Relaxed crystal structures

Hf15Sn (P-6m2), no spin, relaxed in r2SCAN:
{"group": "P-6m2", "cell": {"a": 6.377, "c": 10.077}, "sites": [["Sn", "1a", 0, 0, 0], ["Hf", "3j", 0.5023, 0.4977, 0], ["Hf", "1b", 0, 0, 0.5], ["Hf", "3k", 0.4974, 0.5026, 0.5], ["Hf", "2i", "2/3", "1/3", 0.2559], ["Hf", "6n", 0.1662, 0.8338, 0.2496]]}
